Relaxed surfaces of ScPd2Zr2 (I4/mmm)

Miller indices refer to the conventional cell with roughly a = 3.3 Å, c = 17.9 Å. A slab's termination, or an adsorbate's site, needn't be the most stable one. Unless it was free, the lattice is the bulk crystal's, which may come from another functional.

A (101) slab (20 Pd, 10 Sc and 20 Zr atoms), relaxed in r2SCAN:
50
Lattice="3.2759 0 0 0 18.2238 0 0 0 31.1127" pbc="T T F"
Sc 0 18.191 7.747
Zr 0 3.68 8.215
Zr 1.638 12.692 8.24
Pd 0 6.796 8.883
Pd 1.638 1.682 9.032
Pd 1.638 16.39 8.999
Pd 0 10.839 9.477
Zr 0 14.311 10.146
Zr 1.638 5.136 10.312
Sc 1.638 8.586 10.292
Sc 0 17.677 10.802
Zr 0 2.646 11.346
Zr 1.638 11.916 11.382
Pd 0 6.914 11.909
Pd 1.638 15.739 12.096
Pd 0 9.857 12.508
Pd 1.638 0.678 12.809
Zr 1.638 4.522 13.293
Zr 0 13.69 13.383
Sc 1.638 7.952 13.803
Sc 0 17.007 14.044
Zr 1.638 11.289 14.546
Zr 0 2.172 14.598
Pd 0 6.026 15.202
Pd 1.638 15.148 15.357
Pd 0 9.243 15.756
Pd 1.638 0.142 15.91
Zr 1.638 3.995 16.515
Zr 0 13.103 16.567
Sc 1.638 7.385 17.069
Sc 0 16.44 17.31
Zr 1.638 10.702 17.73
Zr 0 1.646 17.82
Pd 0 5.49 18.304
Pd 1.638 14.534 18.605
Pd 0 8.653 19.017
Pd 1.638 17.477 19.204
Zr 0 12.476 19.73
Zr 1.638 3.521 19.767
Sc 1.638 6.714 20.31
Zr 0 1.032 20.801
Sc 0 15.806 20.821
Zr 1.638 10.08 20.967
Pd 1.638 13.552 21.636
Pd 0 4.486 22.081
Pd 0 8.002 22.114
Pd 1.638 17.595 22.23
Zr 1.638 2.487 22.897
Zr 0 11.7 22.873
Sc 1.638 6.2 23.365

A (316) slab (22 Pd, 11 Sc and 22 Zr atoms), relaxed in r2SCAN:
55
Lattice="10.3524 0 0 4.1465 9.4933 0 0 0 25.6677" pbc="T T F"
Pd 3.019 5.517 7.763
Sc 12.556 8.139 7.998
Zr 7.993 6.934 8.078
Zr 2.157 0.052 8.244
Pd 7.301 1.222 8.641
Pd 1.776 2.79 8.66
Zr 6.381 3.959 8.743
Sc 10.952 5.399 8.924
Zr 5.115 6.784 9.066
Pd 10.119 8.058 9.347
Pd 14.384 9.337 9.594
Zr 4.759 1.259 9.724
Sc 9.409 2.6 9.67
Zr 3.582 4.166 10.077
Pd 8.37 5.177 10.094
Pd 12.707 6.903 10.479
Zr 7.355 8.135 10.775
Sc 7.746 0.024 10.919
Zr 1.917 1.476 11.035
Pd 6.799 2.721 11.277
Pd 11.25 4.246 11.393
Zr 5.927 5.352 11.72
Sc 10.251 6.791 11.826
Zr 4.505 8.158 12.02
Pd 5.335 0.102 12.227
Pd 9.711 1.471 12.221
Zr 4.291 2.663 12.707
Sc 8.798 4.07 12.834
Zr 2.952 5.478 12.961
Pd 7.884 6.669 13.446
Pd 12.26 8.039 13.441
Zr 6.884 9.476 13.648
Sc 7.344 1.35 13.842
Zr 1.315 2.789 13.948
Pd 6.345 3.895 14.274
Pd 10.796 5.42 14.391
Zr 5.325 6.665 14.632
Sc 9.849 8.117 14.748
Zr 10.24 0.006 14.893
Pd 4.888 1.238 15.189
Pd 9.225 2.964 15.574
Zr 3.661 3.975 15.591
Zr 12.836 6.882 15.944
Sc 8.186 5.541 15.997
Pd 7.357 8.297 16.074
Pd 7.476 0.083 16.321
Zr 2.127 1.357 16.602
Sc 6.643 2.742 16.744
Zr 11.214 4.182 16.924
Pd 5.467 5.351 17.008
Pd 10.294 6.919 17.027
Zr 5.086 8.089 17.424
Zr 9.602 1.207 17.589
Sc 5.039 0.002 17.67
Pd 4.224 2.624 17.905
